Relaxed point defects in PSbGa2 (Pna21)

Each is one defect in a periodic cell, named by the atoms that it adds and removes. Nearby atoms may have rearranged, and its site needn't be the most stable one. Unless it was free, the lattice is the bulk crystal's, which may come from another functional.

One interstitial P atom (Ga24P13Sb12, charge +2, atomic moments summing to 0.5 μB), loosely relaxed in r2SCAN+rVV10:
49
Lattice="-7.0074 0 6.6991 0 -8.1288 6.6991 7.0074 8.1288 6.6991" pbc="T T T"
Ga 0.481 0.861 2.379
P -0.51 -1.038 3.329
Ga -0.448 -0.955 5.679
Ga 3.015 4.945 5.731
Ga 2.909 1.126 5.919
Ga -0.708 3.112 5.855
Ga -0.786 -5.229 5.957
P 0.43 -7.105 6.718
Sb 0.597 -3.113 6.742
Sb -3.045 -1.128 6.693
P 0.48 1.064 6.684
P 4.012 3.034 6.688
P -1.742 1.068 7.198
Ga -3.03 -4.943 9.063
Ga 0.545 0.91 9.107
Ga -3.014 3.237 9.132
Ga 4.027 3.172 9.054
Ga -6.251 -2.918 9.332
Ga -2.76 -1.172 9.349
Ga 0.746 5.247 9.344
Ga 4.246 6.965 9.329
Ga 0.77 -2.874 9.364
Ga 4.274 -1.146 9.355
Sb -4.082 -7.137 10.028
Sb -0.579 -5.042 9.972
P -4.005 -3.041 10.039
P -0.495 -0.997 10.014
Sb -4.088 1.005 10.012
Sb -0.565 3.098 10.046
Sb 6.442 3.071 10.04
P 3.007 5.073 9.993
P 3.003 -2.991 10.074
Sb 2.967 1.009 10.053
Ga 2.904 4.757 12.302
Ga -4.04 -3.134 12.385
Ga -0.473 -0.823 12.374
Ga -4.385 -6.986 12.629
Ga 2.74 1.135 12.674
Ga -0.754 2.901 12.671
P -3.035 -5.12 13.431
Sb 0.621 -2.97 13.415
Sb -2.863 -1.03 13.419
Sb 4.085 -1.001 13.406
P 0.505 1.044 13.395
P 3.994 3.013 13.396
Sb 0.567 5.073 13.397
Ga 0.492 0.874 15.765
P -0.491 -1.01 16.756
Ga -0.522 -0.871 19.114

One interstitial P atom (Ga24P13Sb12, charge -2, atomic moments summing to 0.5 μB), loosely relaxed in r2SCAN+rVV10:
49
Lattice="-7.0074 0 6.6991 0 -8.1288 6.6991 7.0074 8.1288 6.6991" pbc="T T T"
Ga 0.547 0.848 2.343
P -0.469 -1.025 3.296
Ga 0.51 -1.06 5.452
Ga 3.077 4.96 5.736
Ga 2.913 1.222 6.031
Ga -0.681 2.797 6.029
Ga -0.695 -5.219 6.067
Sb -3.081 -0.767 6.634
P 0.673 0.97 6.669
P 4.114 3.093 6.742
P 1.428 -4.221 7.002
Sb -0.876 -2.603 7.02
Ga 0.577 0.78 9.029
Ga -2.916 3.132 9.022
Ga -2.972 -4.921 9.053
Ga 4.068 3.19 9.129
Ga 0.9 -3.112 9.21
Ga -6.245 -2.889 9.23
Ga -2.724 -1.163 9.24
Ga 4.317 -1.195 9.31
Ga 0.803 5.177 9.318
Ga 4.258 7.016 9.387
P -4.005 -3.004 9.979
P -0.411 -1.142 9.977
Sb 2.98 0.962 10.049
Sb -0.499 2.984 10.032
Sb -4.097 -7.068 10.075
Sb -0.55 -5.127 10.077
P 3.123 -3.082 10.06
Sb -4.034 0.999 10.07
Sb 6.486 3.103 10.116
P 3.049 5.106 10.072
Ga -4.529 -2.656 12.281
Ga -0.425 -0.953 12.355
Ga -0.478 7.165 12.407
Ga 3.02 5.028 12.464
Ga -4.348 -6.61 12.711
Ga 2.738 1.157 12.688
Ga -0.703 2.826 12.659
Sb 0.583 4.97 13.344
P -6.51 -7.202 13.375
P -2.883 -4.898 13.378
Sb 0.653 -3.134 13.379
Sb -2.826 -0.998 13.386
Sb 4.119 -0.981 13.429
P 0.508 0.939 13.4
P 3.986 3.03 13.382
Ga 0.5 0.881 15.787
P -0.451 -1.063 16.737

One interstitial Sb atom (Ga24P12Sb13, charge +1), loosely relaxed in r2SCAN+rVV10:
49
Lattice="-7.0074 0 6.6991 0 -8.1288 6.6991 7.0074 8.1288 6.6991" pbc="T T T"
Ga 0.444 0.836 2.381
P -0.511 -1.066 3.343
Ga 3.182 4.936 5.607
Ga -0.517 -0.918 5.704
Ga -4.419 1.012 5.913
Ga 2.71 1.191 5.912
Ga -0.918 2.666 5.948
Ga -0.805 -5.218 5.966
P 0.435 -7.07 6.726
Sb 0.515 -3.094 6.726
Sb -2.929 -1.021 6.693
P 0.504 0.959 6.681
P 3.977 3.039 6.668
Ga 0.522 0.768 9.033
Ga -3.127 3.062 8.982
Ga 4.008 3.116 9.049
Ga -3.016 -5.002 9.106
Ga -6.276 -2.935 9.313
Ga -2.781 -1.228 9.31
Ga 4.246 -1.211 9.287
Ga 4.261 6.912 9.306
Ga 0.735 -2.949 9.361
Ga 0.882 5.307 9.547
Sb -0.575 2.988 9.95
Sb -4.124 -7.211 9.992
P -4.028 -3.087 10.033
P 3.017 -3.099 9.973
P -0.533 -1.076 10.038
Sb -4.138 0.912 10.017
Sb 2.917 0.949 10.032
Sb 6.424 3.034 10.027
Sb -0.588 -5.086 10.091
P 3.113 5.01 10.113
Ga -4.099 -3.252 12.401
Ga -0.583 -0.705 12.368
Ga 3.039 4.899 12.486
Ga 2.734 1.15 12.666
Ga -0.798 3.075 12.682
P -3.203 -5.267 13.299
P 0.439 1.183 13.316
Sb -3.015 -1.005 13.371
Sb 4.22 -0.968 13.357
P 3.991 2.99 13.432
Sb 0.594 5.158 13.368
Sb 1.335 -2.044 13.671
Sb -0.999 -3.414 14.214
Ga 0.484 0.86 15.678
P -0.514 -0.987 16.748
Ga -0.425 -0.776 19.072

One interstitial Sb atom (Ga24P12Sb13, charge +3), relaxed in r2SCAN+rVV10:
49
Lattice="-7.0074 0 6.6991 0 -8.1288 6.6991 7.0074 8.1288 6.6991" pbc="T T T"
Ga 0.496 0.858 2.325
P -0.485 -1.04 3.289
Ga -0.525 -0.924 5.64
Ga 2.992 5.009 5.643
Ga 2.783 1.072 5.85
Ga -0.821 2.906 5.889
Ga -0.748 -5.205 6
Sb -2.92 -0.986 6.635
P 3.999 3.043 6.612
Sb 0.591 -3.054 6.669
P 0.491 1.029 6.679
Sb 1.734 3.034 8.153
Ga -2.999 -4.961 9.02
Ga -3.046 3.174 8.975
Ga 0.428 0.681 9.097
Ga 4.33 3.201 9.113
Ga 4.254 -1.215 9.235
Ga 0.781 -2.977 9.285
Ga -6.18 -2.856 9.272
Ga -2.752 -1.201 9.253
Ga 0.696 5.418 9.347
Ga 4.285 6.984 9.268
Sb -4.067 0.973 9.945
Sb -4.059 -7.15 10.008
Sb -0.567 -5.093 9.985
P 3.021 -3.052 9.986
P -3.961 -3.048 9.991
P -0.532 -1.158 10.039
Sb 2.998 0.963 10.036
Sb -0.625 3.056 10.042
P 3.035 5.092 9.988
Ga -4.024 -3.214 12.34
Ga -0.593 -0.705 12.343
Ga 3.014 4.944 12.377
Ga -4.276 -6.974 12.629
Ga 2.771 1.19 12.676
Ga -0.662 2.974 12.698
P -3.032 -5.101 13.331
Sb 0.486 -2.962 13.295
Sb -2.939 -1.048 13.343
P 4.014 3.053 13.347
P -6.502 -7.079 13.37
Sb 4.09 -0.979 13.352
P 0.526 1.066 13.356
Sb 0.603 5.137 13.354
Ga 0.549 0.875 15.71
P -0.576 -0.911 16.736
Sb -0.338 3.082 16.788
Ga -0.514 -0.814 19.103

One interstitial Sb atom (Ga24P12Sb13, charge -1), loosely relaxed in r2SCAN+rVV10:
49
Lattice="-7.0074 0 6.6991 0 -8.1288 6.6991 7.0074 8.1288 6.6991" pbc="T T T"
Ga 0.206 0.916 2.27
P -0.475 -0.993 3.353
Sb 2.068 2.134 3.545
Ga -0.478 -0.914 5.729
Ga 3.08 4.903 5.658
Ga -0.754 -5.255 5.919
Ga -4.248 1.114 6.032
Ga 2.71 1.17 5.97
Ga -0.769 2.855 5.96
P 4.075 3.005 6.647
Sb 0.603 -3.142 6.707
Sb -2.904 -1.08 6.667
P 0.451 0.978 6.729
Ga -3.229 -4.924 8.944
Ga 4.028 3.209 9.004
Ga -2.705 3.254 9.022
Ga 0.382 0.789 9.074
Ga -2.582 -1.444 9.222
Ga 0.947 5.384 9.199
Ga 0.996 -3.17 9.347
Ga -6.286 -2.845 9.263
Ga 4.355 -1.062 9.264
Ga 4.333 7.042 9.281
Sb 2.922 1.023 9.925
Sb -0.858 -5.013 10.011
P -4.085 -3.047 10.02
P 3.255 -2.975 10.005
P -0.285 -1.294 9.977
Sb 6.446 3.094 9.983
Sb -0.244 3.241 9.967
P 3.127 5.165 9.964
Sb -4.074 -7.12 10.054
Sb -2.436 0.825 10.334
Ga -0.487 -0.934 12.321
Ga 2.997 4.923 12.322
Ga -4.013 -3.261 12.398
Ga -0.71 2.856 12.548
Ga 2.771 1.116 12.551
P -6.523 -7.147 13.336
Sb 0.647 -3.119 13.307
Sb -2.914 -1.045 13.318
Sb 4.131 -1.003 13.336
P 0.535 0.978 13.298
P 3.981 3.002 13.296
Sb 0.593 5.036 13.338
P -2.989 -5.149 13.407
Ga 0.541 0.929 15.683
P -0.416 -0.964 16.648
Ga -0.474 -0.904 19.02

One interstitial Sb atom (Ga24P12Sb13, charge -3), loosely relaxed in r2SCAN+rVV10:
49
Lattice="-7.0074 0 6.6991 0 -8.1288 6.6991 7.0074 8.1288 6.6991" pbc="T T T"
Ga 1.242 1.754 2.036
P -0.534 -0.991 3.345
Ga 3.057 4.949 5.649
Ga -0.562 -0.908 5.69
Ga -0.722 -5.187 5.882
Ga -0.713 2.925 5.905
Ga 2.739 1.123 6.013
Sb 0.622 -3.056 6.678
Sb -2.963 -0.957 6.725
P 0.421 1.028 6.694
P 3.961 3.04 6.709
Ga -3.699 3.06 8.759
Ga -2.995 -5.02 8.939
Ga 0.028 0.938 8.981
Ga 3.945 3.104 9.105
Ga 0.822 5.346 9.211
Ga 0.854 -2.912 9.342
Ga -2.752 -1.156 9.345
Ga 4.319 6.866 9.256
Ga -6.297 -2.861 9.357
Sb -4.023 -7.212 9.9
P -3.992 -3.137 9.921
Sb 2.858 0.839 9.888
Sb -0.587 -5.033 9.979
P 3.113 -3.081 9.983
P -0.449 -1.121 10.002
Sb 6.421 3.067 9.966
P 3.034 5.087 10.017
Sb -2.304 1.522 10.3
Sb -4.993 -0.029 10.43
Sb 0.496 3.119 10.402
Ga -4.002 -3.173 12.286
Ga -0.488 -0.849 12.341
Ga 2.97 4.979 12.395
Ga -0.427 7.279 12.438
Ga -4.18 -6.92 12.494
Ga 2.744 1.159 12.499
Ga -0.824 2.877 12.645
P -2.952 -5.046 13.235
P -6.407 -7.013 13.271
Sb 0.632 -3.043 13.312
Sb 4.125 -0.981 13.325
P 4.018 3.024 13.263
Sb -2.862 -1.044 13.39
P 0.516 1.026 13.355
Sb 0.557 5.059 13.43
Ga 0.528 0.883 15.727
Ga -2.63 -1.191 16.01
P -0.433 -0.999 16.748

One interstitial Sb atom (Ga24P12Sb13, charge +2, atomic moments summing to 0.5 μB), loosely relaxed in r2SCAN+rVV10:
49
Lattice="-7.0074 0 6.6991 0 -8.1288 6.6991 7.0074 8.1288 6.6991" pbc="T T T"
Ga 0.516 0.856 2.322
P -0.462 -1.043 3.257
Ga -0.563 -0.94 5.597
Ga 2.975 4.99 5.645
Ga 2.727 1.084 5.886
Ga -0.813 2.867 5.899
Ga -0.738 -5.218 6.001
P 0.442 0.938 6.616
P 3.997 3.039 6.623
Sb 0.576 -3.059 6.656
Sb -2.928 -0.995 6.656
Sb 1.745 3.029 8.19
Ga -2.995 -4.937 9.02
Ga 0.42 0.693 9.028
Ga -3.047 3.182 8.976
Ga 4.307 3.284 9.143
Ga 4.261 -1.212 9.233
Ga 0.768 -2.973 9.276
Ga -6.176 -2.872 9.26
Ga -2.743 -1.161 9.269
Ga 4.313 7.041 9.284
Ga 0.782 5.391 9.358
Sb -4.063 -7.115 10.006
Sb -0.567 -5.101 9.987
P -3.954 -3.022 9.988
P 3.01 -3.044 9.984
P -0.519 -1.137 10.035
Sb -4.065 0.999 9.975
Sb 3.003 0.976 10.029
Sb -0.631 3.061 10.037
P 3.104 5.184 10.047
Ga -4.032 -3.213 12.343
Ga -0.582 -0.727 12.347
Ga 3.022 4.957 12.409
Ga -4.28 -6.988 12.63
Ga 2.771 1.186 12.667
Ga -0.683 2.957 12.69
P -3.038 -5.108 13.326
Sb 0.474 -2.982 13.297
Sb -2.947 -1.034 13.335
P 4.018 3.05 13.349
Sb 0.6 5.11 13.349
P -6.506 -7.103 13.365
Sb 4.074 -0.989 13.358
P 0.524 1.059 13.355
Ga 0.544 0.861 15.71
P -0.554 -0.948 16.726
Sb -0.34 3.07 16.783
Ga -0.526 -0.837 19.097

One interstitial Sb atom (Ga24P12Sb13, charge -2, atomic moments summing to 0.5 μB), loosely relaxed in r2SCAN+rVV10:
49
Lattice="-7.0074 0 6.6991 0 -8.1288 6.6991 7.0074 8.1288 6.6991" pbc="T T T"
Ga 1.253 1.786 2.011
P -0.526 -0.992 3.328
Ga 3.044 4.957 5.647
Ga -0.531 -0.927 5.667
Ga -0.736 -5.185 5.873
Ga -0.708 2.902 5.934
Ga 2.752 1.125 5.99
Sb 0.618 -3.07 6.689
Sb -2.937 -0.963 6.686
P 0.458 1 6.688
P 3.964 3.045 6.69
Ga -3.674 3.07 8.757
Ga -2.99 -5.026 8.95
Ga 0.373 0.86 9.019
Ga 3.942 3.161 9.074
Ga 0.779 5.374 9.204
Ga -6.311 -2.872 9.35
Ga 0.802 -2.915 9.339
Ga -2.766 -1.195 9.303
Ga 4.332 -1.214 9.283
Ga 4.315 6.876 9.283
Sb -4.04 -7.211 9.9
P -4.005 -3.145 9.921
Sb 2.923 0.893 9.944
Sb -0.587 -5.062 10.005
P 3.071 -3.072 9.979
P -0.485 -1.089 10.008
Sb 6.406 3.07 9.951
P 2.988 5.11 10.008
Sb -2.255 1.538 10.326
Sb -4.958 -0.014 10.387
Sb 0.392 3.137 10.38
Ga -4.015 -3.189 12.286
Ga -0.499 -0.861 12.356
Ga 2.968 4.976 12.384
Ga -0.451 7.288 12.443
Ga -4.194 -6.925 12.491
Ga 2.744 1.153 12.562
Ga -0.8 2.879 12.704
P -2.956 -5.056 13.229
P -6.421 -7.005 13.265
Sb 0.622 -3.05 13.309
Sb 4.112 -0.987 13.348
P 4.01 3.029 13.279
Sb -2.889 -1.048 13.369
P 0.512 1.009 13.365
Sb 0.569 5.071 13.42
Ga 0.503 0.882 15.734
P -0.482 -0.985 16.751

One interstitial Sb atom (Ga24P12Sb13, charge -4, atomic moments summing to 0.4 μB), loosely relaxed in r2SCAN+rVV10:
49
Lattice="-7.0074 0 6.6991 0 -8.1288 6.6991 7.0074 8.1288 6.6991" pbc="T T T"
Ga 1.261 1.757 1.995
P -0.566 -1.031 3.411
Ga 3.067 4.974 5.67
Ga -0.588 -0.896 5.753
Ga -0.727 -5.169 5.857
Ga 2.745 1.149 5.927
Ga -0.704 2.909 5.918
Sb 0.619 -3.052 6.686
Sb -3.013 -0.957 6.744
P 0.438 1.031 6.72
P 3.903 3.073 6.742
Ga -3.674 3.036 8.774
Ga -2.972 -5.001 8.94
Ga 0.152 0.939 9.028
Ga 3.947 3.146 9.101
Ga 0.803 5.332 9.203
Ga 4.321 6.86 9.247
Ga -6.283 -2.84 9.349
Ga 0.866 -2.934 9.35
Ga -2.762 -1.121 9.357
Sb -4.025 -7.2 9.882
P -3.976 -3.124 9.926
Sb 2.908 0.85 9.904
Sb 6.435 3.069 9.946
Sb -0.571 -5.067 9.982
P 3.132 -3.102 9.996
P -0.428 -1.137 9.996
P 3.023 5.106 10.023
Sb -2.299 1.468 10.3
Sb -5.103 -0.05 10.38
Sb 0.545 3.129 10.443
Ga -3.996 -3.166 12.291
Ga -0.474 -0.871 12.334
Ga 2.92 4.97 12.403
Ga -0.408 7.278 12.413
Ga -4.176 -6.908 12.474
Ga 2.747 1.162 12.514
Ga -0.894 2.838 12.63
P -6.413 -6.996 13.239
P -2.95 -5.042 13.236
Sb 0.624 -3.044 13.316
Sb 4.151 -0.963 13.33
P 0.518 1.016 13.345
P 4.016 3.037 13.263
Sb -2.857 -1.03 13.368
Sb 0.498 5.054 13.434
Ga 0.527 0.876 15.715
Ga -2.635 -1.218 15.982
P -0.446 -1.002 16.732

One interstitial Ga atom (Ga25P12Sb12, charge +3), relaxed in r2SCAN+rVV10:
49
Lattice="-7.0074 0 6.6991 0 -8.1288 6.6991 7.0074 8.1288 6.6991" pbc="T T T"
Ga 0.485 0.837 2.33
P -0.485 -1.043 3.319
Ga -0.512 -0.824 5.667
Ga -0.782 -5.341 5.93
Ga 2.653 1.207 5.974
Ga -0.798 2.936 5.968
Ga 2.997 4.915 5.964
Sb 0.516 -3.106 6.63
Sb -2.918 -1.01 6.629
P 0.437 1.046 6.679
P 4.014 2.963 6.724
Ga -2.991 -4.996 8.944
Ga 0.493 0.855 9.028
Ga 4.032 3.18 9.091
Ga -6.308 -2.909 9.218
Ga -2.711 -1.145 9.228
Ga -2.926 3.069 9.275
Ga 0.784 5.236 9.332
Ga 4.267 6.971 9.332
Ga 4.302 -1.079 9.444
Ga 0.712 -2.926 9.531
P -4.002 -3.032 9.738
Sb -4.064 -7.121 10.012
Sb -0.603 -5.109 10.017
P -0.509 -1.003 10.039
Sb -4.116 0.922 10.047
Sb 2.889 1.021 10.017
Sb 6.462 3.065 10.024
P 3.029 5.097 10.016
Sb -0.482 3.056 10.055
P 3.06 -3.02 10.209
Ga -4.097 -3.247 11.992
Ga -0.466 -0.897 12.415
Ga 2.976 4.923 12.378
Ga -4.301 -6.997 12.639
Ga 2.707 1.122 12.645
Ga -0.774 2.872 12.672
P -3.082 -5.06 13.325
Sb -2.98 -0.996 13.294
P 3.987 2.995 13.301
Sb 0.541 5.032 13.32
P -6.511 -7.16 13.372
Sb 0.531 -3.085 13.417
Sb 4.095 -0.982 13.399
P 0.475 1.009 13.382
Ga -4.072 -3.09 14.523
Ga 0.523 0.887 15.741
P -0.448 -1.013 16.715
Ga -0.516 -0.903 19.077

One interstitial Ga atom (Ga25P12Sb12, charge +1), relaxed in r2SCAN+rVV10:
49
Lattice="-7.0074 0 6.6991 0 -8.1288 6.6991 7.0074 8.1288 6.6991" pbc="T T T"
Ga 0.47 0.813 2.381
P -0.513 -1.06 3.318
Ga -0.539 -0.75 5.657
Ga 3.012 4.969 5.685
Ga -0.783 -5.182 5.933
Ga -4.231 1.13 5.91
Ga 2.773 1.192 5.97
Ga -0.726 2.972 5.961
Sb 0.532 -2.954 6.635
Sb -2.912 -1 6.669
P 0.521 1.087 6.657
P 4.021 3.069 6.657
Ga 1.743 -5.09 8.058
Ga -3.013 -4.924 9.024
Ga 0.532 0.892 9.021
Ga 4.012 3.2 9.033
Ga -2.818 3.201 9.111
Ga -6.235 -2.918 9.306
Ga 0.745 -2.798 9.325
Ga -2.737 -1.166 9.29
Ga 4.288 -1.143 9.299
Ga 0.807 5.27 9.288
Ga 4.263 6.976 9.273
Sb -4.062 -7.119 9.99
Sb -0.583 -5.033 10.031
P -3.986 -3.021 10.013
P 3.042 -3.022 10.005
P -0.516 -0.953 10.036
Sb -4.039 0.996 10.033
Sb 2.949 1.005 10.008
Sb 6.441 3.074 10.01
P 3.042 5.115 10.01
Sb -0.429 3.098 10.061
Ga -4.004 -3.125 12.387
Ga -0.486 -0.809 12.405
Ga 3.003 4.957 12.376
Ga 2.751 1.183 12.636
Ga -0.734 2.949 12.683
Sb 4.094 -0.972 13.349
P -6.502 -7.071 13.377
P -3.012 -5.071 13.373
Sb 0.596 -3.011 13.364
Sb -2.897 -0.964 13.377
P 0.52 1.072 13.379
P 3.993 3.055 13.359
Sb 0.597 5.103 13.377
Ga 0.508 0.89 15.743
P -0.475 -1.011 16.707
Ga -0.502 -0.858 19.069

One interstitial Ga atom (Ga25P12Sb12, charge +2, atomic moments summing to 0.6 μB), relaxed in r2SCAN+rVV10:
49
Lattice="-7.0074 0 6.6991 0 -8.1288 6.6991 7.0074 8.1288 6.6991" pbc="T T T"
Ga 0.48 0.848 2.325
P -0.494 -1.037 3.305
Ga -0.514 -0.814 5.65
Ga -0.792 -5.312 5.916
Ga 3.011 4.932 5.926
Ga 2.683 1.195 5.976
Ga -0.785 2.925 5.971
Sb 0.471 -3.083 6.633
Sb -2.918 -0.99 6.628
P 0.46 1.043 6.684
P 4.015 2.978 6.721
Ga -3.004 -5.007 8.949
Ga 0.506 0.845 9.036
Ga 4.021 3.168 9.087
Ga -6.31 -2.912 9.227
Ga -2.721 -1.143 9.232
Ga -2.933 3.048 9.23
Ga 0.769 5.223 9.336
Ga 4.258 6.972 9.33
Ga 4.305 -1.112 9.425
Ga 0.694 -2.947 9.482
P -4.007 -3.039 9.742
Sb -4.088 -7.129 10.016
Sb -0.622 -5.118 10.026
P -0.51 -1.016 10.031
Sb 2.907 0.998 10.031
Sb 6.451 3.056 10.014
P 3.023 5.09 10.017
Sb -4.123 0.916 10.053
Sb -0.499 3.037 10.059
P 3.042 -3.059 10.208
Ga -4.082 -3.222 12.013
Ga -0.457 -0.888 12.397
Ga 2.981 4.937 12.384
Ga -4.292 -6.973 12.64
Ga 2.718 1.13 12.651
Ga -0.769 2.871 12.676
Sb -2.926 -0.969 13.332
P 3.987 3.004 13.304
Sb 0.548 5.035 13.329
P -6.512 -7.128 13.371
P -3.051 -5.079 13.359
Sb 0.544 -3.078 13.416
Sb 4.106 -0.973 13.409
P 0.487 1.005 13.381
Ga -4.094 -3.07 14.515
Ga 0.505 0.868 15.739
P -0.453 -1.021 16.738
Ga -0.501 -0.889 19.096

Sb in place of one Ga atom (Ga23P12Sb13, charge +1, atomic moments summing to 0.5 μB), relaxed in r2SCAN+rVV10:
48
Lattice="-7.0074 0 6.6991 0 -8.1288 6.6991 7.0074 8.1288 6.6991" pbc="T T T"
Ga 0.483 0.844 2.312
P -0.495 -1.029 3.336
Ga -0.527 -0.836 5.701
Ga 3.088 4.936 5.745
Ga -0.803 -5.292 5.952
Ga 2.752 1.16 5.966
Ga -0.753 2.914 5.975
Sb 0.539 -3.106 6.568
Sb -2.946 -1.014 6.656
P 0.507 1.034 6.669
P 4.025 3.007 6.695
Ga -3.116 -4.914 8.984
Ga 0.522 0.906 9.027
Ga -2.898 3.108 9.029
Ga 4.008 3.161 9.065
Ga -6.274 -2.912 9.314
Ga -2.897 -1.122 9.278
Ga 4.357 -1.137 9.31
Ga 0.781 5.228 9.256
Ga 4.27 6.969 9.304
Sb 0.774 -2.865 9.408
Sb -4.071 -7.125 10.011
Sb -0.745 -5.205 10.024
P -4.034 -3.029 10.039
Sb -4.14 1.045 10.034
Sb 2.936 0.959 10.026
Sb -0.495 3.072 10.041
Sb 6.434 3.057 10.031
P 3.023 5.093 9.991
P 3.333 -3.087 10.088
P -0.706 -0.819 10.053
Ga -3.983 -3.199 12.414
Ga -0.542 -0.841 12.42
Ga 2.974 4.942 12.354
Ga -4.252 -6.97 12.636
Ga 2.733 1.135 12.648
Ga -0.744 2.903 12.673
Sb 0.61 -3.054 13.301
P 3.964 3.032 13.333
P -6.491 -7.117 13.357
P -2.995 -5.11 13.369
Sb -2.943 -1.009 13.397
Sb 4.123 -0.983 13.382
P 0.504 1.023 13.379
Sb 0.578 5.057 13.38
Ga 0.52 0.88 15.745
P -0.427 -1.02 16.714
Ga -0.478 -0.883 19.079

Sb in place of one Ga atom (Ga47P24Sb25, charge +2), relaxed in r2SCAN+rVV10:
96
Lattice="-7.0074 -8.1288 -6.6991 -7.0074 8.1288 -6.6991 14.0148 0 -6.6991" pbc="T T T"
Ga 0.515 0.806 -17.786
P 2.987 -3.041 -16.788
P -0.516 -1.048 -16.774
Sb -4.1 0.986 -16.76
Sb 2.902 0.982 -16.759
Ga 2.996 -3.192 -14.429
Ga -7.489 -0.886 -14.408
Ga -0.493 -0.881 -14.406
Ga 3.035 4.933 -14.346
Ga 6.197 -5.329 -14.159
Ga -4.252 1.147 -14.132
Ga 2.74 1.159 -14.135
Ga -0.755 2.909 -14.058
P 3.971 -5.105 -13.447
Sb 0.581 -3.067 -13.426
Sb -9.92 -1.002 -13.434
Sb -2.915 -1.005 -13.426
Sb 4.074 -1.008 -13.44
P -6.501 1.022 -13.434
P 0.5 1.019 -13.419
P -3.013 3.032 -13.415
P 4.011 3.015 -13.414
Sb 0.596 5.061 -13.424
Ga 0.468 -7.257 -11.051
Ga -3.023 -4.945 -11.066
Ga 3.872 -4.926 -11.101
Ga -6.53 0.875 -11.071
Ga 7.503 0.929 -11.077
Ga -9.99 3.115 -11.085
Ga 0.469 0.868 -11.049
Ga -3.034 3.189 -11.046
Ga 3.979 3.183 -11.048
Sb 7.732 -2.951 -10.833
Ga -6.262 -2.899 -10.804
Ga 0.716 -2.904 -10.802
Ga -9.773 -1.173 -10.814
Ga -2.76 -1.163 -10.804
Ga 4.17 -1.164 -10.825
Ga 0.745 5.215 -10.778
Ga 7.751 5.212 -10.801
Ga 4.248 6.961 -10.801
Sb -7.613 -5.063 -10.075
Sb -0.602 -5.068 -10.078
P -4.015 -3.038 -10.088
P 2.957 -3.034 -10.069
P -7.529 -1.025 -10.09
P -0.521 -1.031 -10.075
Sb -4.108 0.989 -10.085
Sb 2.895 1.004 -10.058
Sb 9.909 0.992 -10.065
Sb -7.587 3.073 -10.061
Sb -0.603 3.063 -10.074
Sb 6.397 3.07 -10.058
P -4.018 5.094 -10.071
P 2.995 5.091 -10.08
P -0.511 7.091 -10.078
Sb 6.268 -5.218 -10.033
P 10.136 -3.064 -10.048
P 6.413 -0.931 -10.047
Ga -3.91 -3.195 -7.73
Ga 3.008 -3.197 -7.7
Ga -0.47 -0.884 -7.711
Ga -7.538 -0.807 -7.735
Ga -3.985 4.933 -7.707
Ga 3.021 4.937 -7.709
Ga 6.503 -0.876 -7.645
Ga -4.245 -6.984 -7.468
Ga -0.736 -5.231 -7.458
Ga -4.251 1.16 -7.469
Ga 9.741 1.131 -7.443
Ga 2.749 1.152 -7.433
Ga -7.761 2.916 -7.44
Ga -0.753 2.902 -7.447
Ga 6.247 2.907 -7.436
Sb -6.447 -3.107 -6.934
P -6.489 -7.129 -6.736
P -2.988 -5.115 -6.741
Sb 0.583 -3.075 -6.721
Sb -2.91 -0.994 -6.738
Sb 4.072 -1.01 -6.717
Sb 11.118 -0.994 -6.724
P -6.495 1.039 -6.736
P 0.5 1.026 -6.727
P 7.505 1.031 -6.719
P -3 3.024 -6.732
P 4.001 3.029 -6.73
Sb -6.411 5.05 -6.72
Sb 0.592 5.054 -6.725
Ga 0.494 0.877 -4.362
Ga -3.032 3.187 -4.368
Ga 0.752 -2.898 -4.105
Ga 4.247 -1.166 -4.092
Ga -2.724 -1.11 -4.13
P -0.499 -1.024 -3.382
Sb 2.913 0.996 -3.384
Ga -0.473 -0.905 -1.017
